Relaxed surfaces of OsHf2Si2 (P4/mbm)

Miller indices refer to the conventional cell with roughly a = 6.3 Å, c = 4.1 Å. A slab's termination, or an adsorbate's site, needn't be the most stable one. Unless it was free, the lattice is the bulk crystal's, which may come from another functional.

A (201) slab (20 Hf, 10 Os and 20 Si atoms), relaxed in r2SCAN:
50
Lattice="6.2667 0 0 0 10.357 0 0 0 26.3262" pbc="T T F"
Si 4.056 4.113 7.476
Si 5.344 9.291 7.476
Hf 4.186 1.282 7.935
Hf 5.214 6.461 7.935
Si 2.228 3.031 8.539
Si 0.906 8.21 8.539
Hf 1.091 0.606 8.601
Os 6.199 3.773 8.567
Hf 2.042 5.784 8.601
Os 3.201 8.951 8.567
Si 5.475 1.969 10.068
Si 3.925 7.147 10.068
Hf 4.139 4.262 10.333
Hf 5.261 9.44 10.333
Os 3.169 1.246 10.482
Os 6.231 6.424 10.482
Hf 1.145 3.624 11.056
Hf 1.989 8.803 11.056
Si 0.881 0.878 11.352
Si 2.252 6.057 11.352
Si 3.96 0 12.477
Si 5.44 5.178 12.477
Hf 5.224 2.344 12.791
Hf 4.176 7.523 12.791
Os 3.133 4.669 13.163
Os 0 9.848 13.163
Hf 2.091 1.816 13.535
Hf 1.042 6.994 13.535
Si 0.827 4.161 13.849
Si 2.307 9.339 13.849
Si 4.015 3.282 14.974
Si 5.385 8.46 14.974
Hf 4.278 0.536 15.27
Hf 5.122 5.714 15.27
Os 0.036 2.915 15.844
Os 3.097 8.093 15.844
Hf 2.128 5.077 15.993
Hf 1.005 10.255 15.993
Si 2.342 2.191 16.258
Si 0.791 7.37 16.258
Hf 4.225 3.554 17.725
Hf 5.175 8.733 17.725
Os 3.066 0.387 17.759
Si 5.361 1.129 17.787
Os 0.068 5.566 17.759
Si 4.039 6.307 17.787
Hf 1.052 2.878 18.391
Hf 2.081 8.056 18.391
Si 0.923 0.047 18.85
Si 2.21 5.226 18.85

A (111) slab (32 Hf, 16 Os and 32 Si atoms), relaxed in r2SCAN:
80
Lattice="7.5014 0 0 2.9691 14.3018 0 0 0 27.074" pbc="T T F"
Si 4.827 8.757 7.646
Si 6.206 10.632 7.636
Hf 5.498 4.204 8.248
Hf 3.437 11.215 8.153
Si 8.733 12.888 8.244
Si 3.329 5.749 8.255
Os 5.476 6.83 9.029
Os 8.235 10.552 9.029
Hf 2.688 8.213 9.082
Hf 6.144 12.814 9.085
Hf 5.119 0.969 9.209
Os 2.965 3.459 9.171
Hf 8.39 5.609 9.185
Os 3.233 14.046 9.172
Si 2.28 1.132 9.331
Si 7.434 8.259 9.379
Hf 7.654 2.652 9.971
Hf 5.332 9.839 10.166
Si 4.885 3.207 10.622
Si 6.249 5.11 10.621
Si 2.6 10.379 10.596
Si 4.005 12.273 10.589
Hf 3.541 5.681 10.969
Hf 8.736 12.785 10.988
Si 3.589 0.101 11.299
Si 8.851 7.271 11.308
Hf 0.846 0.224 11.929
Os 5.572 1.391 12.038
Hf 2.685 2.687 11.962
Os 8.209 4.991 12.018
Hf 6.138 7.352 11.973
Os 3.321 8.558 12.014
Hf 7.931 9.812 11.964
Os 5.937 12.13 12.025
Si 7.48 2.765 12.724
Si 5.208 9.916 12.78
Hf 5.345 4.337 13.129
Hf 3.079 11.479 13.101
Si 2.616 4.852 13.531
Si 4.032 6.789 13.532
Si 7.844 11.975 13.542
Si 9.26 13.912 13.543
Hf 3.562 0.125 13.945
Hf 8.797 7.285 13.973
Si 1.428 1.698 14.349
Si 6.668 8.848 14.294
Os 3.335 3.072 15.036
Os 5.939 6.634 15.048
Hf 6.222 1.775 15.112
Hf 8.062 4.239 15.145
Hf 3.945 8.952 15.11
Os 8.556 10.206 15.06
Hf 5.739 11.412 15.101
Os 3.668 13.773 15.056
Si 5.318 4.362 15.775
Si 3.025 11.494 15.766
Hf 3.141 5.979 16.086
Hf 8.336 13.084 16.105
Si 4.023 1.255 16.452
Si 7.872 6.491 16.485
Si 1.776 8.386 16.478
Si 5.627 13.655 16.453
Hf 6.545 8.926 16.908
Hf 1.254 1.81 17.103
Si 6.627 3.33 17.742
Si 4.442 10.505 17.695
Os 5.942 1.003 17.903
Hf 3.789 3.494 17.865
Os 1.142 4.718 17.902
Hf 3.486 13.155 17.889
Hf 5.733 5.95 17.989
Os 3.642 8.212 18.045
Hf 9.189 10.551 17.991
Os 6.4 11.934 18.045
Hf 3.409 0.258 18.826
Si 3.143 5.876 18.83
Si 8.547 13.016 18.819
Hf 8.44 7.55 18.921
Si 5.67 8.133 19.438
Si 7.049 10.008 19.428

A (211) slab (40 Hf, 20 Os and 40 Si atoms), relaxed in r2SCAN:
100
Lattice="9.7746 0 0 -4.5573 14.2939 0 0 0 26.589" pbc="T T F"
Os 0.258 0.438 8.047
Si 3.823 3.14 8.31
Si 1.021 4.803 8.306
Si 1.599 10.277 8.331
Si -1.254 11.817 8.297
Hf 3.802 11.804 8.389
Si 7.671 0.251 8.457
Hf 6.128 4.402 8.576
Hf 3.001 0.516 8.657
Hf 8.827 2.785 8.698
Si -3.436 12.613 8.676
Os 5.745 1.642 8.833
Si -1.166 5.533 8.809
Si 5.499 7.356 8.784
Hf 0.791 7.705 8.793
Hf 6.507 9.901 8.766
Os 3.641 8.961 9.041
Hf 1.021 12.807 9.129
Hf 3.355 5.685 9.17
Os 1.729 2.836 9.653
Os -0.494 10.002 9.776
Hf 0.249 0.237 10.525
Hf -1.954 7.422 10.558
Si 4.797 0.472 10.72
Os 5.159 11.348 10.729
Si 3.193 13 10.702
Si 5.547 5.845 10.779
Si 2.586 7.647 10.8
Hf 4.512 3.317 10.967
Os 7.585 4.462 10.958
Hf 0.66 5.573 11.022
Hf 2.269 10.445 10.979
Hf -1.694 12.705 10.99
Hf 7.218 1.411 11.222
Si -0.209 3.042 11.199
Si -2.477 10.157 11.224
Si 2.633 1.238 11.296
Si 0.415 8.382 11.375
Hf 5.018 8.45 11.41
Os 1.185 12.998 12.114
Os 3.494 5.854 12.156
Hf 1.985 3.261 12.919
Si 6.567 3.365 12.926
Hf -0.286 10.43 12.919
Si 4.29 10.505 12.939
Si -0.299 1.547 13.049
Si -2.522 8.679 13.094
Hf 4.063 13.294 13.179
Os 1.713 0.182 13.266
Hf 4.603 1.356 13.319
Hf 6.371 6.162 13.27
Os -0.513 7.336 13.323
Hf 2.353 8.518 13.41
Si 1.498 5.971 13.54
Si -0.835 13.133 13.494
Si 2.127 11.307 13.65
Si 4.408 4.153 13.663
Hf -0.785 4.257 13.67
Hf -3.071 11.382 13.67
Os 7.48 1.664 14.433
Os 5.232 8.814 14.475
Si -3.773 13.43 15.214
Hf 1.399 13.362 15.179
Si -1.434 6.28 15.293
Si 1.408 4.476 15.39
Hf 3.756 6.107 15.367
Si -0.881 11.655 15.365
Hf 0.539 1.945 15.567
Os 3.389 3.056 15.63
Hf 6.462 4.201 15.621
Hf -1.663 9.107 15.599
Hf 4.148 11.367 15.61
Si 5.427 1.673 15.81
Si 3.831 14.164 15.789
Si 6.177 7.046 15.869
Si 3.224 8.811 15.887
Os 1.258 10.464 15.86
Hf 3.154 0.096 16.031
Hf 0.951 7.281 16.064
Os -2.864 11.81 16.813
Os -0.53 4.682 16.936
Hf 7.62 1.833 17.419
Hf 5.396 9.005 17.46
Os 2.776 12.85 17.548
Si 5.475 0.162 17.805
Si 2.366 1.985 17.78
Os 5.23 5.875 17.756
Hf -0.09 11.911 17.823
Hf -4.149 14.107 17.796
Hf 2.147 4.733 17.891
Hf -1.802 7.002 17.932
Si 0.078 9.199 17.913
Hf 4.846 3.116 18.013
Si 3.303 7.267 18.132
Hf 2.615 10.008 18.2
Si 0.178 2.715 18.283
Si 7.152 4.378 18.279
Si -2.104 9.995 18.292
Si 4.818 11.535 18.258
Os 0.942 7.08 18.542

A (100) slab (12 Hf, 6 Os and 12 Si atoms), relaxed in r2SCAN:
30
Lattice="4.123 0 0 0 6.2667 0 0 0 32.848" pbc="T T F"
Si 0 0.932 7.498
Hf 2.061 4.743 7.673
Os 0 3.161 8.582
Si 0 5.55 9.32
Hf 2.061 1.222 9.383
Hf 2.061 4.392 10.704
Si 0 2.28 10.829
Os 0 6.246 11.686
Si 0 3.945 12.559
Hf 2.061 1.981 12.7
Hf 2.061 5.125 13.807
Si 0 0.839 13.977
Os 0 3.135 14.853
Si 0 5.435 15.707
Hf 2.061 1.147 15.886
Hf 2.061 4.28 16.962
Si 0 2.302 17.141
Os 0 0.001 17.995
Si 0 3.973 18.871
Hf 2.061 1.991 19.041
Hf 2.061 5.114 20.147
Si 0 0.812 20.289
Os 0 3.113 21.162
Si 0 5.414 22.018
Hf 2.061 1.259 22.144
Si 0 2.417 23.528
Hf 2.061 4.355 23.465
Os 0 0.028 24.266
Hf 2.061 1.61 25.175
Si 0 4.065 25.35

A (312) slab (32 Hf, 16 Os and 32 Si atoms), relaxed in r2SCAN with the first 30 atoms held:
80
Lattice="9.7746 0 0 3.4782 11.5949 0 0 0 26.3809" pbc="T T F"
Si 1.355 1.742 11.129
Hf 6.555 1.648 11.24
Hf 12.653 11.278 11.177
Si 7.766 11.542 11.4
Os 8.035 4.363 11.457
Si 11.783 8.78 11.515
Os 9.775 10.161 11.457
Hf 9.515 7.079 11.675
Hf 6.896 9.044 11.738
Si 4.942 6.985 11.786
Hf 5.157 4.275 12.606
Si 7.112 6.334 12.558
Hf 2.538 6.24 12.669
Si 10.044 4.54 12.829
Si 4.288 1.777 12.943
Os 2.279 3.158 12.886
Os 4.018 8.956 12.886
Hf 2.02 0.076 13.103
Hf 9.175 2.041 13.166
Si 10.698 11.577 13.215
Hf 10.914 8.868 14.035
Si 12.868 10.926 13.986
Hf 8.295 10.832 14.098
Os 6.296 1.953 14.315
Os 8.035 7.75 14.315
Si 6.027 9.132 14.257
Si 10.044 6.369 14.372
Hf 7.776 4.669 14.532
Si 3.202 4.575 14.643
Hf 5.157 6.633 14.595
Si 10.533 4.613 7.654
Si 2.955 4.143 8.339
Hf 1.085 1.924 8.481
Si 6.018 2.098 8.491
Hf 8.191 3.845 8.522
Si 3.71 10.915 8.558
Os 8.075 0.872 8.787
Si 6.529 9.302 8.921
Hf 11.193 9.663 9.023
Hf 8.526 11.275 8.973
Os 9.422 6.272 9.118
Si 8.73 8.619 9.542
Si 11.762 6.944 9.715
Hf 6.752 6.626 9.778
Si 5.908 4.085 9.943
Hf 4.176 8.63 9.894
Os 5.773 11.407 9.931
Os 3.958 5.541 10.085
Hf 3.756 2.422 10.198
Hf 10.956 4.406 10.409
Si 8.982 2.33 10.451
Si 5.366 3.939 15.334
Hf 3.423 1.877 15.475
Hf 10.595 3.779 15.507
Si 8.348 2.189 15.673
Os 0.588 0.751 15.808
Si 6.083 10.967 15.751
Os 2.211 6.435 15.934
Si 8.971 9.183 16.016
Hf 3.789 9.267 15.963
Hf 10.873 11.236 16.006
Si 11.135 8.568 16.755
Os 6.382 5.401 16.938
Hf 9.091 6.542 16.879
Hf 6.571 8.447 16.986
Hf 6.157 2.334 17.256
Si 4.437 6.816 17.261
Os 8.062 11.101 17.258
Hf 3.568 4.283 17.414
Si 8.319 4.013 17.493
Si 1.63 2.275 17.727
Os 10.705 4.634 17.986
Hf 8.945 1.282 18.144
Hf 5.315 11.192 18.202
Si 3.839 1.602 18.283
Os 12.032 10.061 18.396
Si 6.653 0.087 18.613
Hf 2.101 6.905 18.637
Hf 9.349 9.152 18.642
Si 4.311 8.795 18.71

A (001) slab (12 Hf, 6 Os and 12 Si atoms), relaxed in r2SCAN with the first 10 atoms held:
30
Lattice="6.2667 0 0 0 6.2667 0 0 0 25.3075" pbc="T T F"
Os 0 0 11.623
Si 3.98 0.846 11.623
Si 0.846 2.287 11.623
Os 3.133 3.133 11.623
Si 5.421 3.98 11.623
Si 2.287 5.421 11.623
Hf 2.043 1.091 13.684
Hf 5.176 2.043 13.684
Hf 1.091 4.224 13.684
Hf 4.224 5.176 13.684
Si 3.972 0.839 7.478
Si 0.839 2.294 7.478
Si 5.428 3.972 7.478
Si 2.294 5.428 7.478
Os 0 0 7.934
Os 3.133 3.133 7.934
Hf 2.051 1.083 9.545
Hf 5.184 2.051 9.545
Hf 1.083 4.216 9.545
Hf 4.216 5.184 9.545
Si 3.965 0.832 15.709
Si 0.832 2.301 15.709
Si 5.435 3.965 15.709
Si 2.301 5.435 15.709
Os 0 0 15.958
Os 3.133 3.133 15.958
Hf 2.063 1.07 17.687
Hf 5.197 2.063 17.687
Hf 1.07 4.203 17.687
Hf 4.203 5.197 17.687

A (221) slab (24 Hf, 12 Os and 24 Si atoms), relaxed in r2SCAN:
60
Lattice="8.8625 0 0 4.4312 9.3612 0 0 0 26.71" pbc="T T F"
Si 6.591 5.743 7.507
Hf 4.839 7.8 8.105
Hf 6.554 3.148 8.228
Si 7.646 0.527 8.343
Si 5.295 0.648 8.458
Os 8.64 5.144 8.591
Os 4.43 5.191 8.624
Hf 10.524 7.352 8.894
Si 10.976 4.632 9.038
Si 2.228 0.088 9.346
Hf 9.464 2.267 9.522
Hf 3.705 2.377 9.575
Hf 6.938 6.78 9.993
Os 4.369 8.882 10.442
Si 5.458 4.143 10.496
Si 7.804 4.11 10.518
Os 8.821 8.83 10.45
Hf 6.632 1.582 10.813
Hf 3.731 6.034 11.115
Si 11.045 8.335 11.327
Si 2.179 3.606 11.417
Hf 9.519 5.898 11.545
Hf 2.201 0.934 11.984
Si 5.433 7.764 12.343
Os 8.852 3.048 12.38
Os 4.396 3.061 12.38
Si 7.81 7.77 12.421
Hf 6.501 5.243 12.793
Hf 5.12 0.2 13.321
Si 6.609 2.597 13.291
Hf 8.174 0.208 13.389
Si 11.116 7.171 13.419
Hf 2.362 4.526 13.917
Si 1.053 1.999 14.289
Os 4.467 6.708 14.33
Os 8.872 6.721 14.33
Si 3.429 2.005 14.367
Hf 6.662 8.835 14.726
Hf 8.206 3.871 15.165
Si 6.684 6.163 15.293
Si 6.68 1.433 15.383
Hf 5.131 3.735 15.595
Hf 11.093 8.187 15.897
Si 3.404 5.626 16.214
Si 9.921 5.659 16.192
Os 4.493 0.887 16.268
Os 8.904 0.939 16.26
Hf 1.925 2.988 16.717
Hf 5.158 7.392 17.135
Hf 8.261 7.502 17.188
Si 2.203 0.319 17.364
Si 6.749 5.137 17.672
Hf 7.201 2.417 17.816
Os 4.432 4.578 18.086
Os 9.084 4.624 18.119
Si 12.43 9.12 18.252
Si 10.079 9.241 18.367
Hf 11.171 6.621 18.482
Hf 4.023 1.968 18.605
Si 2.271 4.026 19.203
